Relaxed crystal structures

YIrP (P213), relaxed in r2SCAN:
{"group": "P2_13", "cell": {"a": 6.118}, "sites": [["Y", "4a", 0.0856, 0.0856, 0.0856], ["Ir", "4a", 0.4275, 0.4275, 0.4275], ["P", "4a", 0.8147, 0.8147, 0.8147]]}

ThPtP (I41md), relaxed in PBEsol:
{"group": "I4_1md", "cell": {"a": 4.082, "c": 14.37}, "sites": [["Th", "4a", 0, 0, 0], ["Pt", "4a", 0, 0, 0.584], ["P", "4a", 0, 0, 0.4176]]}

ZrPtP (P63/mmc), relaxed in PBEsol:
{"group": "P6_3/mmc", "cell": {"a": 3.976, "c": 7.333}, "sites": [["Zr", "2a", 0, 0, 0], ["Pt", "2c", "1/3", "2/3", 0.25], ["P", "2d", "1/3", "2/3", 0.75]]}

ThIrP (P-6m2), relaxed in PBEsol:
{"group": "P-6m2", "cell": {"a": 4.173, "c": 3.853}, "sites": [["Th", "1a", 0, 0, 0], ["Ir", "1d", "1/3", "2/3", 0.5], ["P", "1f", "2/3", "1/3", 0.5]]}
